Relaxed structures from a DFT study of interstitial O near the interface of amorphous Al2O3 on amorphous InGaZn4O7

They can include metastable forms and reference structures, such as a clean host or a free molecule. Learned potentials proposed many of the starting structures, and made any amorphous part.

A periodic cell (Al52Ga11In11O156Zn44, charge -2), relaxed in r2SCAN:
274
Lattice="11 0 0 0 11 0 0 0 25.5228" pbc="T T T"
Zn 0.73 1.433 0.105
Zn 3.434 4.338 0.214
Ga 6.543 0.617 0.32
Al 10.525 4.647 0.342
Zn 2.349 6.871 0.252
O 8.554 7.697 0.267
Zn 5.056 8.902 0.379
O 5.457 4.466 0.493
Zn 10.51 7.849 0.514
O 7.105 9.816 0.519
In 7.307 5.77 0.82
O 3.102 8.793 0.772
Zn 8.645 2.192 1.4
O 5.864 7.378 1.375
O 3.929 1.79 1.503
O 2.888 5.622 1.553
O 10.527 1.546 1.799
O 6.822 1.306 2.049
O 7.778 3.82 2.115
In 7.672 8.503 2.09
In 5.662 3.122 2.196
O 10.709 4.543 2.169
O 0.733 7.619 2.2
Zn 4.448 6.524 2.35
Zn 1.236 5.741 2.583
Zn 2.315 8.847 2.569
O 8.2 6.521 2.692
Zn 10.661 10.87 2.694
Ga 3.058 0.962 2.874
O 9.498 9.347 2.995
O 1.656 10.674 2.962
Zn 0.324 2.803 3.121
O 4.901 4.897 3.324
In 8.898 4.787 3.622
O 3.747 7.912 3.629
O 2.183 2.441 3.718
Zn 10.505 7.779 3.688
O 6.92 9.585 3.696
Zn 6.294 0.586 3.76
O 4.352 10.985 3.772
O 5.419 2.484 4.373
Zn 5.19 8.993 4.405
O 1.92 5.477 4.455
In 3.445 3.871 4.583
Ga 8.632 10.035 4.618
O 10.214 3.362 4.725
O 10.284 0.185 4.762
Zn 5.788 5.767 4.8
O 9.925 6.34 5.002
O 0.955 8.456 4.957
Zn 1.105 10.429 4.984
Zn 2.607 7.29 5.09
O 7.652 0.468 5.34
O 7.579 4.985 5.333
Zn 4.275 0.6 5.617
O 6.382 7.386 5.6
In 0.361 4.846 5.743
O 8.947 8.681 5.85
Zn 9.434 1.602 5.879
Ga 8.161 6.867 5.899
O 4.638 4.67 6.071
O 2.42 0.238 6.164
In 6.428 3.243 6.154
O 4.993 9.779 6.193
O 1.796 3.576 6.668
In 10.783 8.043 6.684
O 3.288 7.695 6.85
Zn 6.598 10.812 6.864
O 5.371 1.471 7.021
Zn 1.501 1.655 6.988
O 8.198 2.471 7.138
Zn 5.36 8.143 7.207
O 0.571 6.189 7.424
Zn 2.877 9.609 7.355
O 10.704 1.461 7.605
O 8.75 6.894 7.745
O 0.886 9.377 7.747
Zn 4.674 5.146 7.939
O 6.235 4.043 8.206
Zn 2.331 6.825 8.25
O 6.743 9.645 8.405
Zn 9.703 2.869 8.524
Ga 1.98 3.829 8.513
O 5.611 6.767 8.541
Zn 4.236 1.19 8.56
Zn 0.09 10.853 8.663
Zn 6.995 2.353 8.763
Zn 7.301 5.625 8.82
O 2.563 2.112 8.895
Zn 10.25 5.733 8.929
O 3.864 10.306 8.926
O 3.123 5.115 9.119
In 8.321 8.525 9.121
O 8.794 4.48 9.339
O 0.399 4.012 9.411
O 9.52 10.135 9.691
O 5.699 1.407 9.922
O 2.469 7.654 9.935
O 8.567 2.048 10.07
Zn 5.695 10.244 10.065
O 10.48 7.116 10.271
O 1.175 10.983 10.304
O 7.544 7.098 10.423
Zn 5.526 7.287 10.395
In 2.851 9.606 10.672
Ga 8.568 0.374 10.81
In 2.175 1.706 10.988
Ga 8.436 3.687 11.096
Ga 1.116 7.243 11.075
Zn 3.486 5.125 11.191
O 4.784 8.853 11.256
O 7.18 10.366 11.345
Ga 5.427 2.481 11.381
O 6.619 3.911 11.357
Zn 0.417 4.407 11.363
Zn 10.784 9.969 11.407
O 3.728 3.199 11.512
Zn 9.001 6.95 11.718
O 3.52 0.311 11.804
O 9.614 4.939 11.845
O 4.956 6.143 11.95
O 1.202 8.805 12.038
O 1.722 5.751 12.074
O 9.778 0.421 12.183
O 0.737 2.671 12.152
O 9.409 8.648 12.645
Zn 6.488 5.313 12.779
O 8.474 2.651 12.892
Zn 4.749 7.853 12.982
Zn 7.742 9.578 13.016
O 5.659 1.627 13.124
Ga 10.2 1.982 13.115
Al 4.144 0.531 13.408
O 8.024 6.238 13.618
Zn 0.023 8.573 13.686
Zn 9.691 5.288 13.8
O 3.033 7.534 13.894
Al 2.031 6.067 14.029
Ga 7.133 2.419 14.123
Zn 1.586 2.705 14.138
Zn 4.336 3.254 14.063
O 6.354 8.319 14.109
O 2.763 4.429 14.236
O 0.246 6.675 14.243
O 3.203 1.666 14.263
O 6.203 4.072 14.335
O 4.247 9.991 14.339
O 0.22 1.251 14.403
O 10.573 3.744 14.39
O 7.231 10.626 14.612
O 1.252 9.621 14.802
Al 7.593 7.32 14.98
Al 2.872 8.929 14.955
Al 5.801 9.764 15.273
Al 0.391 10.992 15.53
O 7.803 1.879 15.776
O 9.062 7.844 15.849
Al 8.145 0.174 15.99
O 4.379 5.693 16.018
O 1.854 6 15.991
O 9.741 10.43 15.955
Al 10.792 3.766 16.114
Al 2.994 4.426 16.15
Al 5.921 4.764 16.064
Al 0.229 6.714 16.076
O 4.619 3.227 16.165
O 6.872 6.356 16.243
O 1.53 3.235 16.251
O 5.361 0.159 16.568
O 10.129 5.418 16.58
O 3.195 8.466 16.611
O 6.362 8.88 16.706
O 0.986 0.486 17.024
O 7.411 4.131 16.968
Al 9.768 8.976 16.975
Al 4.869 1.774 17.149
O 0.371 8.205 17.078
O 9.881 2.828 17.217
Al 3.536 6.481 17.429
Al 1.665 1.958 17.52
Al 8.551 5.364 17.517
Al 7.981 2.525 17.553
O 7.761 10.982 17.731
Al 6.456 7.449 17.817
O 3.099 4.717 17.929
Al 1.958 8.708 17.889
O 3.32 1.506 17.969
Al 6.098 10.238 18.007
O 6.191 2.319 18.256
O 5.058 6.541 18.447
O 7.802 6.567 18.587
O 2.431 7.2 18.617
O 9.524 9.419 18.675
O 1.127 2.905 18.898
O 2.238 10.084 18.935
O 9.194 4.529 19.032
O 8.828 1.872 19.087
Al 10.244 3.045 19.088
O 6.051 8.798 19.088
Al 8.967 0.115 19.275
O 5.112 0.107 19.359
Al 3.353 0.391 19.378
Al 2.572 4.156 19.493
Al 5.731 3.02 19.812
O 3.923 3.012 20.101
O 6.498 4.611 20.07
O 1.204 5.255 20.063
Al 5.266 5.877 20.084
Al 10.059 8.464 20.056
Al 8.265 5.554 20.152
O 0.788 8.427 20.204
O 10.69 0.248 20.312
Al 2.092 6.928 20.338
O 9.455 6.911 20.421
Al 1.212 10.173 20.546
O 3.651 5.501 20.62
Al 5.112 8.575 20.571
O 7.758 10.8 20.563
Al 6.114 0.305 20.933
O 10.562 3.037 20.9
O 3.398 8.243 20.93
O 2.505 0.425 20.963
O 5.797 1.992 21.243
O 5.962 7.099 21.182
Al 0.653 4.309 21.422
O 9.46 9.105 21.594
Al 10.691 1.47 21.704
O 5.321 9.915 21.663
Al 4.074 2.611 21.936
O 2.318 3.688 22.048
O 8.527 5.446 21.98
O 1.935 6.595 22.118
Al 9.13 7.225 22.157
Al 8.435 10.447 22.234
O 9.179 1.1 22.499
O 0.907 10.098 22.467
Al 3.367 5.279 22.552
Al 3.055 7.989 22.719
Al 2.252 0.36 22.858
O 4.672 4.002 22.906
O 6.843 0.206 23.036
O 0.957 1.716 22.96
O 0.161 4.722 23.032
O 3.873 1.188 23.057
O 4.295 6.764 23.142
Al 6.056 7.072 23.093
O 7.761 7.68 23.127
O 10.527 7.45 23.22
O 7.41 3.269 23.441
O 3.324 9.685 23.398
Al 5.109 10.304 23.422
Al 10.644 9.243 23.46
Al 7.877 1.61 23.593
Al 8.184 4.823 23.553
Al 0.88 6.314 23.642
Al 1.466 3.447 23.8
O 8.995 9.845 23.867
O 6.608 5.578 24.05
O 5.863 8.688 24.066
O 2.386 5.17 24.154
O 1.962 7.823 24.172
Al 5.834 3.804 24.264
Al 7.74 8.811 24.593
O 2.792 2.797 24.866
Al 2.127 9.5 24.941
O 2.182 0.318 24.981
O 5.574 2.163 24.966
Al 3.873 1.413 25.114
O 0.277 3.233 25.196
O 8.911 4.855 25.178
O 0.312 9.436 25.159
O 4.887 10.845 25.181
O 8.209 1.335 25.272
O 0.35 6.145 25.444

A periodic cell (Al52Ga11In11O156Zn44, charge -2), relaxed in r2SCAN:
274
Lattice="11 0 0 0 11 0 0 0 25.5228" pbc="T T T"
O 2.219 0.278 0.013
Zn 0.528 1.268 0.063
Al 3.655 1.305 0.065
Zn 2.363 6.793 0.131
O 8.53 7.673 0.212
Zn 3.375 4.279 0.258
Al 10.648 4.585 0.271
Ga 6.778 0.508 0.361
O 5.327 4.09 0.374
Zn 10.522 7.896 0.426
Zn 5.092 8.636 0.403
In 7.508 5.759 0.557
O 6.989 9.709 0.586
O 3.195 8.756 0.753
Zn 8.625 2.377 1.229
O 2.886 5.631 1.522
O 6.002 7.18 1.47
O 3.93 1.877 1.714
O 10.443 1.585 1.758
O 6.896 1.395 1.992
O 7.762 4.043 1.998
O 10.78 4.501 2.091
O 0.746 7.666 2.111
In 7.714 8.433 2.135
In 5.711 3.204 2.289
Zn 4.428 6.509 2.382
Zn 2.301 8.859 2.542
Zn 1.217 5.8 2.554
Zn 10.678 10.942 2.734
O 8.738 6.707 2.764
O 9.482 9.444 2.934
Ga 3.02 0.955 3.041
O 1.652 10.665 3.029
Zn 0.305 2.805 3.092
O 4.807 4.874 3.361
In 8.93 4.824 3.616
Zn 10.386 7.723 3.553
O 3.745 7.923 3.608
O 6.904 9.603 3.648
Zn 6.33 0.625 3.747
O 4.388 0.011 3.819
O 2.127 2.44 3.796
O 5.62 2.487 4.33
O 1.859 5.495 4.439
Zn 5.215 8.972 4.414
Ga 8.636 10.042 4.584
O 10.187 3.372 4.67
In 3.328 3.905 4.657
O 10.289 0.194 4.769
Zn 5.707 5.741 4.847
O 0.868 8.39 4.865
Zn 2.551 7.324 5.055
Zn 1.04 10.342 5.083
O 7.536 5.002 5.249
O 9.922 6.292 5.154
O 7.67 0.453 5.343
O 6.334 7.371 5.577
Zn 4.288 0.519 5.69
In 0.329 4.819 5.774
O 8.904 8.656 5.777
Zn 9.435 1.582 5.891
Ga 8.119 6.863 5.897
In 6.465 3.227 6.141
O 4.614 4.611 6.093
O 2.418 0.214 6.159
O 5.055 9.754 6.194
O 1.806 3.575 6.645
In 10.727 7.955 6.62
O 3.248 7.72 6.812
Zn 6.643 10.792 6.877
O 5.389 1.464 7.015
Zn 1.521 1.634 7.006
O 8.22 2.483 7.128
Zn 5.335 8.146 7.23
Zn 2.79 9.59 7.397
O 0.577 6.162 7.459
O 10.71 1.479 7.588
O 0.775 9.435 7.565
O 8.713 6.917 7.741
Zn 4.682 5.105 7.97
O 6.268 4.051 8.176
Zn 2.344 6.799 8.221
O 6.752 9.639 8.423
Zn 9.714 2.872 8.537
Ga 1.976 3.831 8.509
O 5.577 6.761 8.537
Zn 4.239 1.182 8.559
Zn 0.046 10.845 8.64
Zn 6.999 2.353 8.754
Zn 7.301 5.643 8.833
O 2.558 2.107 8.857
Zn 10.246 5.733 8.942
O 3.842 10.297 8.898
O 3.114 5.122 9.108
In 8.334 8.526 9.165
O 8.797 4.487 9.334
O 0.4 3.987 9.417
O 9.509 10.157 9.697
O 5.694 1.417 9.908
O 2.398 7.71 9.865
O 8.553 2.054 10.047
Zn 5.691 10.244 10.066
O 10.429 7.145 10.253
O 1.16 10.993 10.261
O 7.518 7.084 10.426
Zn 5.506 7.28 10.398
In 2.84 9.619 10.669
Ga 8.552 0.395 10.825
In 2.135 1.722 10.972
Ga 1.081 7.264 11.038
Ga 8.409 3.697 11.088
Zn 3.455 5.138 11.229
O 4.765 8.855 11.241
Ga 5.398 2.521 11.348
O 6.586 3.956 11.316
O 7.174 10.363 11.339
O 3.687 3.212 11.431
Zn 0.399 4.417 11.372
Zn 10.779 10.004 11.416
Zn 8.969 6.946 11.741
O 3.513 0.339 11.751
O 9.595 4.947 11.848
O 1.693 5.776 12.036
O 4.93 6.162 11.958
O 1.184 8.818 12.01
O 9.778 0.453 12.177
O 0.717 2.69 12.18
O 9.379 8.658 12.627
O 8.42 2.64 12.807
Zn 6.462 5.329 12.788
Zn 4.739 7.878 12.999
Zn 7.712 9.575 13.024
O 5.635 1.673 13.079
Ga 10.152 2.018 13.143
Al 4.156 0.546 13.355
O 7.999 6.251 13.63
Zn 10.992 8.541 13.66
Zn 9.652 5.276 13.813
O 2.998 7.545 13.876
Ga 7.113 2.446 14.081
Zn 1.572 2.673 14.135
Zn 4.322 3.255 14.102
Al 1.998 6.078 14.054
O 6.349 8.316 14.138
O 3.188 1.654 14.214
O 2.74 4.434 14.209
O 0.192 6.645 14.213
O 4.27 9.998 14.245
O 6.202 4.101 14.344
O 0.173 1.245 14.407
O 10.38 3.67 14.44
O 7.189 10.653 14.573
O 1.209 9.629 14.723
Al 2.854 8.991 14.88
Al 7.586 7.311 15.021
Al 5.786 9.766 15.29
Al 0.318 10.946 15.491
O 7.866 1.894 15.674
O 1.771 5.954 15.948
O 9.144 7.693 15.879
O 9.675 10.331 15.898
Al 8.122 0.172 15.953
O 4.589 3.252 16.118
Al 2.903 4.441 16.144
Al 5.901 4.772 16.103
O 4.316 5.683 16.119
Al 0.155 6.692 16.07
O 1.448 3.203 16.191
Al 10.684 3.653 16.158
O 6.74 6.417 16.248
O 5.375 0.142 16.537
O 3.256 8.715 16.52
O 10.167 5.324 16.667
O 6.577 8.955 16.719
O 0.847 0.464 17.001
O 7.471 4.191 16.967
Al 9.774 8.922 16.984
Al 4.89 1.811 17.127
O 0.409 8.2 17.068
O 9.772 2.732 17.349
Al 1.628 1.903 17.429
Al 7.847 2.485 17.482
Al 8.651 5.301 17.646
O 7.832 0.159 17.745
Al 3.658 6.247 17.675
O 3.287 1.511 17.801
Al 6.493 7.445 17.821
Al 2.068 8.766 17.791
O 3.039 4.596 17.975
Al 6.087 10.303 18.004
O 6.229 2.269 18.1
O 5.205 6.367 18.543
O 7.907 6.613 18.585
O 2.545 7.245 18.594
O 9.427 9.388 18.665
O 1.075 2.859 18.796
O 2.278 10.15 18.854
O 5.936 8.79 19.027
Al 10.269 3.018 19.155
O 9.305 4.573 19.21
Al 8.934 0.149 19.283
O 5.073 0.139 19.357
Al 3.357 0.732 19.414
O 8.601 2.057 19.377
Al 2.523 3.963 19.537
O 1.209 5.231 20.043
O 0.745 8.418 20.11
Al 10.01 8.526 20.083
O 10.636 0.225 20.164
O 3.537 2.557 20.176
O 6.808 4.604 20.196
Al 5.378 5.662 20.169
Al 8.315 5.703 20.226
Al 1.953 6.967 20.277
Al 1.207 10.157 20.328
Al 7.448 2.954 20.54
O 9.502 6.969 20.545
Al 5.026 8.544 20.535
O 3.735 5.245 20.627
O 7.748 10.783 20.568
Al 6.079 0.286 20.857
O 2.355 0.392 20.865
O 10.784 2.875 20.913
O 3.303 8.246 20.942
O 6.04 2.049 21.112
O 5.866 7.068 21.174
Al 0.56 4.359 21.437
Al 10.844 1.29 21.726
Al 4.41 2.563 21.728
O 9.477 9.162 21.653
O 5.336 9.874 21.656
O 8.438 3.058 22.006
O 2.112 3.814 22.128
O 8.291 5.684 22.105
O 1.831 6.592 22.09
Al 9.036 7.328 22.257
Al 8.376 10.428 22.296
O 0.866 10.131 22.358
Al 3.277 5.262 22.484
Al 2.383 0.296 22.613
O 9.395 0.877 22.61
O 4.064 1.081 22.692
Al 2.958 8.03 22.707
O 4.669 4.014 22.802
O 10.719 4.874 22.901
O 6.866 0.329 22.973
O 7.587 7.955 23.016
O 1.134 1.577 23.065
O 4.184 6.798 23.113
Al 5.947 7.205 23.064
Al 8.747 4.405 23.198
O 10.439 7.549 23.321
Al 7.958 1.802 23.374
Al 10.597 9.361 23.416
Al 5.097 10.552 23.365
O 3.245 9.827 23.466
Al 0.742 6.328 23.598
Al 1.691 3.235 23.79
O 7.211 3.342 23.948
O 8.936 9.842 23.966
O 5.715 8.851 24.112
Al 5.786 4.247 24.167
O 2.311 5.12 24.153
O 1.906 7.874 24.165
O 6.374 5.91 24.258
Al 7.664 8.825 24.593
O 3.082 2.7 24.76
O 9.064 4.703 25.028
Al 2.128 9.535 25.003
O 5.092 0.41 25.073
O 8.234 1.357 25.149
O 0.453 3.175 25.12
O 0.307 9.573 25.118
O 0.342 6.151 25.407

A periodic cell (Al52Ga11In11O156Zn44), relaxed in r2SCAN:
274
Lattice="11 0 0 0 11 0 0 0 25.5228" pbc="T T T"
Zn 0.549 1.333 0.217
O 8.543 7.679 0.233
Zn 3.232 4.325 0.281
Al 10.601 4.586 0.32
Zn 5.073 8.641 0.325
O 5.263 4.229 0.442
Zn 2.224 6.965 0.388
Zn 10.504 7.885 0.45
Ga 6.697 0.46 0.483
O 6.979 9.676 0.565
O 3.203 8.842 0.796
In 7.492 5.753 0.872
O 5.939 7.176 1.389
Zn 8.614 2.256 1.48
O 2.835 5.638 1.581
O 3.898 1.876 1.662
O 10.439 1.554 1.881
O 6.812 1.365 2.079
O 7.713 3.912 2.13
O 10.719 4.503 2.147
O 0.779 7.644 2.119
In 7.704 8.453 2.138
In 5.619 3.182 2.341
Zn 4.416 6.499 2.392
Zn 1.189 5.748 2.642
Zn 2.342 8.901 2.625
O 8.486 6.564 2.671
Zn 10.714 10.885 2.827
Ga 3.017 0.962 3.034
O 9.496 9.368 2.972
O 1.658 10.68 3.025
Zn 0.317 2.806 3.167
O 4.825 4.892 3.391
Zn 10.466 7.744 3.617
O 3.761 7.91 3.628
In 8.914 4.789 3.693
O 6.909 9.588 3.663
Zn 6.296 0.605 3.821
O 2.15 2.461 3.788
O 4.378 10.992 3.796
O 5.463 2.484 4.41
Zn 5.207 8.977 4.445
O 1.882 5.487 4.48
Ga 8.621 10.027 4.614
O 10.198 3.363 4.741
In 3.357 3.884 4.718
O 10.269 0.161 4.814
Zn 5.713 5.768 4.88
O 0.905 8.388 4.895
O 9.925 6.308 5.044
Zn 2.581 7.31 5.091
O 7.645 0.453 5.345
O 7.539 5.01 5.324
Zn 0.998 10.331 5.287
O 6.349 7.402 5.588
Zn 4.312 0.596 5.66
In 0.341 4.838 5.796
O 8.921 8.649 5.795
Zn 9.438 1.583 5.919
Ga 8.123 6.875 5.923
O 4.63 4.653 6.132
O 2.465 0.283 6.159
In 6.443 3.243 6.194
O 5.015 9.786 6.21
O 1.842 3.601 6.657
In 10.735 7.972 6.664
O 3.282 7.728 6.833
Zn 6.625 10.811 6.902
O 5.406 1.472 7.047
Zn 1.543 1.668 7.025
O 8.208 2.471 7.143
Zn 5.383 8.172 7.253
O 0.809 9.547 7.428
Zn 2.906 9.63 7.358
O 0.584 6.184 7.451
O 10.729 1.504 7.587
O 8.77 6.923 7.74
Zn 4.695 5.123 8.008
O 6.26 4.04 8.229
Zn 2.372 6.808 8.226
O 6.754 9.602 8.401
Zn 9.722 2.883 8.533
Ga 1.997 3.848 8.524
O 5.615 6.764 8.541
Zn 4.255 1.197 8.579
Zn 0.085 10.865 8.632
Zn 7.014 2.347 8.786
O 2.582 2.129 8.882
Zn 7.311 5.63 8.859
O 3.872 10.313 8.922
Zn 10.255 5.736 8.961
O 3.125 5.138 9.141
In 8.346 8.528 9.182
O 8.807 4.481 9.332
O 0.41 4.015 9.402
O 9.547 10.154 9.666
O 2.371 7.742 9.85
O 5.716 1.389 9.932
O 8.585 2.05 10.06
Zn 5.704 10.233 10.06
O 10.444 7.166 10.25
O 1.185 10.98 10.252
O 7.541 7.073 10.429
Zn 5.533 7.282 10.398
In 2.861 9.616 10.681
Ga 8.587 0.379 10.801
In 2.168 1.704 10.973
Ga 1.09 7.274 11.049
Ga 8.442 3.684 11.097
Zn 3.482 5.112 11.226
O 4.781 8.848 11.243
O 6.621 3.912 11.33
O 7.226 10.312 11.291
Ga 5.432 2.481 11.377
Zn 0.429 4.406 11.362
Zn 10.805 9.995 11.403
O 3.728 3.189 11.497
Zn 8.996 6.951 11.738
O 3.506 0.319 11.805
O 9.627 4.943 11.822
O 4.954 6.141 11.94
O 1.716 5.777 12.03
O 1.211 8.823 12.035
O 0.745 2.672 12.142
O 9.789 0.432 12.177
O 9.422 8.657 12.632
Zn 6.488 5.309 12.757
O 8.47 2.647 12.862
Zn 4.753 7.847 12.974
Zn 7.76 9.581 12.999
O 5.664 1.617 13.106
Ga 10.203 1.995 13.119
Al 4.146 0.532 13.404
O 8.024 6.233 13.588
Zn 0.029 8.589 13.678
Zn 9.687 5.277 13.777
O 3.025 7.533 13.855
Zn 4.336 3.264 14.045
Al 2.016 6.074 13.995
Ga 7.132 2.422 14.097
Zn 1.602 2.688 14.12
O 6.364 8.317 14.084
O 2.753 4.434 14.193
O 0.226 6.671 14.192
O 3.224 1.666 14.281
O 6.204 4.072 14.31
O 4.249 9.98 14.316
O 0.242 1.238 14.381
O 10.54 3.714 14.363
O 7.236 10.63 14.58
O 1.26 9.615 14.821
Al 7.599 7.313 14.949
Al 2.88 8.914 14.927
Al 5.811 9.758 15.232
Al 0.395 10.997 15.529
O 7.814 1.883 15.743
O 9.08 7.823 15.814
O 1.827 6.006 15.94
O 9.741 10.42 15.929
Al 8.153 0.177 15.954
Al 5.913 4.769 16.037
O 4.373 5.708 15.979
Al 0.192 6.71 16.022
O 4.617 3.252 16.141
Al 10.775 3.759 16.084
Al 2.976 4.455 16.109
O 1.517 3.254 16.218
O 6.874 6.357 16.218
O 5.356 0.161 16.525
O 10.112 5.405 16.542
O 3.21 8.413 16.576
O 6.38 8.885 16.675
Al 9.762 8.965 16.944
O 0.94 0.523 17.035
O 7.405 4.134 16.954
Al 4.865 1.784 17.092
O 0.357 8.18 17.055
O 9.876 2.829 17.207
Al 3.549 6.502 17.392
Al 1.646 1.993 17.489
Al 7.981 2.521 17.514
Al 8.546 5.367 17.487
O 7.759 10.998 17.7
Al 6.46 7.453 17.782
Al 1.947 8.653 17.821
O 3.308 1.524 17.912
O 3.076 4.748 17.888
Al 6.099 10.235 17.947
O 6.188 2.32 18.207
O 5.066 6.543 18.412
O 7.812 6.586 18.554
O 2.458 7.202 18.618
O 9.505 9.417 18.644
O 2.229 10.037 18.837
O 1.122 2.942 18.878
O 9.199 4.544 19.026
O 8.81 1.882 19.073
Al 10.229 3.047 19.071
O 6.026 8.813 19.06
Al 8.963 0.123 19.227
Al 3.335 0.348 19.241
O 5.093 0.105 19.287
Al 2.53 4.185 19.437
Al 5.751 3.083 19.729
O 3.949 3.116 20.04
Al 10.043 8.473 20.021
O 6.497 4.673 20.055
O 1.182 5.277 20.083
Al 8.254 5.579 20.113
Al 5.243 5.924 20.058
O 0.768 8.401 20.156
O 10.688 0.222 20.258
Al 2.084 6.951 20.333
O 9.418 6.941 20.408
Al 1.204 10.137 20.429
O 7.767 10.802 20.541
O 3.616 5.601 20.605
Al 5.079 8.652 20.551
Al 6.11 0.349 20.804
O 2.467 0.425 20.799
O 10.567 2.991 20.9
O 3.367 8.336 20.98
O 5.842 2.038 21.147
O 5.915 7.163 21.166
Al 0.626 4.293 21.411
O 9.499 9.11 21.605
O 5.328 10 21.642
Al 10.745 1.411 21.672
Al 4.129 2.655 21.826
O 2.306 3.689 22.005
O 8.532 5.478 21.97
O 1.926 6.648 22.142
Al 9.135 7.247 22.141
Al 8.422 10.425 22.204
O 0.963 10.064 22.375
O 9.289 1 22.548
Al 3.304 5.339 22.48
Al 2.342 0.335 22.607
O 3.947 1.155 22.807
O 4.657 4.116 22.757
Al 3.042 8.055 22.762
O 1.053 1.638 22.94
O 0.148 4.695 23.038
Al 6.025 7.168 23.022
O 6.901 0.214 23.052
O 7.73 3.196 23.089
O 7.73 7.709 23.088
O 4.289 6.797 23.175
O 10.522 7.447 23.232
Al 10.652 9.261 23.383
Al 5.103 10.582 23.364
Al 8.256 4.859 23.54
O 3.304 9.824 23.491
Al 0.885 6.296 23.648
Al 7.993 1.498 23.652
Al 1.555 3.371 23.746
O 8.978 9.822 23.872
O 6.652 5.602 24.034
O 5.825 8.792 24.05
O 6.671 2.836 24.104
O 2.381 5.129 24.125
Al 5.553 4.217 24.234
O 1.991 7.848 24.236
Al 7.721 8.794 24.562
O 3.022 2.771 24.731
Al 2.134 9.551 25
O 5.073 0.405 25.086
O 0.31 9.493 25.094
O 0.439 3.178 25.218
O 8.948 4.736 25.166
O 2.165 0.317 25.442
O 8.267 1.254 25.365
O 0.327 6.131 25.428
Al 3.609 1.343 25.507
